Relaxed structures: TiN(001) on TaN(110) (rock salt structure)

The metal film is strained to fit the substrate, and the learned potential PET-MAD placed it. DFT then relaxed the substrate's upper half and the film's two nearest planes, with the rest of the film rigid.

The substrate's slab alone (24 N and 24 Ta atoms), relaxed in r2SCAN+rVV10:
48
Lattice="0 4.387 0 -12.4084 0 0 0 0 27.5069" pbc="T T F"
N -9.306 2.274 5.5
N -6.204 2.274 5.5
N -3.102 2.274 5.5
N 0 2.274 5.5
Ta -9.306 0.008 5.679
Ta -6.204 0.008 5.679
Ta -3.102 0.008 5.679
Ta 0 0.008 5.679
Ta -10.857 2.477 6.866
Ta -7.755 2.477 6.866
Ta -4.653 2.477 6.866
Ta -1.551 2.477 6.866
N -10.857 0.369 7.075
N -7.755 0.369 7.075
N -4.653 0.369 7.075
N -1.551 0.369 7.075
Ta -9.306 0 8.581
Ta -6.204 0 8.581
Ta -3.102 0 8.581
Ta 0 0 8.581
N -9.306 2.193 8.581
N -6.204 2.193 8.581
N -3.102 2.193 8.581
N 0 2.193 8.581
N -10.857 0.276 10.101
N -7.755 0.276 10.101
N -4.653 0.276 10.101
N -1.55 0.276 10.101
Ta -10.858 2.451 10.081
Ta -7.756 2.451 10.081
Ta -4.654 2.451 10.081
Ta -1.552 2.451 10.081
N -9.306 2.097 11.58
N -6.204 2.097 11.58
N -3.102 2.097 11.58
N 0 2.097 11.58
Ta -9.306 4.381 11.807
Ta -6.204 4.381 11.807
Ta -3.102 4.381 11.807
Ta 0 4.381 11.807
Ta -10.857 2.447 12.992
Ta -7.755 2.447 12.992
Ta -4.653 2.447 12.992
Ta -1.551 2.447 12.992
N -10.857 0.193 13.181
N -7.755 0.193 13.181
N -4.653 0.193 13.181
N -1.551 0.193 13.181

The strained film alone (24 N and 24 Ti atoms), relaxed in r2SCAN+rVV10:
48
Lattice="0 4.387 0 -12.4084 0 0 0 0 27.5069" pbc="T T F"
N -11.12 0.469 15.395
N -6.983 0.469 15.395
N -2.847 0.469 15.395
N -9.052 2.662 15.395
N -4.915 2.662 15.395
N -0.779 2.662 15.395
Ti -9.052 0.469 15.551
Ti -4.915 0.469 15.551
Ti -0.779 0.469 15.551
Ti -11.12 2.662 15.551
Ti -6.983 2.662 15.551
Ti -2.847 2.662 15.551
Ti -11.12 0.469 17.55
N -9.052 0.469 17.537
Ti -6.983 0.469 17.55
N -4.915 0.469 17.537
Ti -2.847 0.469 17.55
N -0.779 0.469 17.537
N -11.12 2.662 17.537
Ti -9.052 2.663 17.55
N -6.984 2.662 17.537
Ti -4.915 2.663 17.55
N -2.847 2.662 17.537
Ti -0.779 2.663 17.55
N -11.12 0.468 19.656
Ti -9.052 0.468 19.656
N -6.984 0.468 19.656
Ti -4.916 0.468 19.656
N -2.848 0.468 19.656
Ti -0.78 0.468 19.656
Ti -11.12 2.661 19.656
N -9.052 2.661 19.656
Ti -6.984 2.661 19.656
N -4.916 2.661 19.656
Ti -2.848 2.661 19.656
N -0.78 2.661 19.656
Ti -11.12 0.468 21.769
N -9.052 0.468 21.769
Ti -6.984 0.468 21.769
N -4.916 0.468 21.769
Ti -2.848 0.468 21.769
N -0.78 0.468 21.769
N -11.12 2.661 21.769
Ti -9.052 2.661 21.769
N -6.984 2.661 21.769
Ti -4.916 2.661 21.769
N -2.848 2.661 21.769
Ti -0.78 2.661 21.769
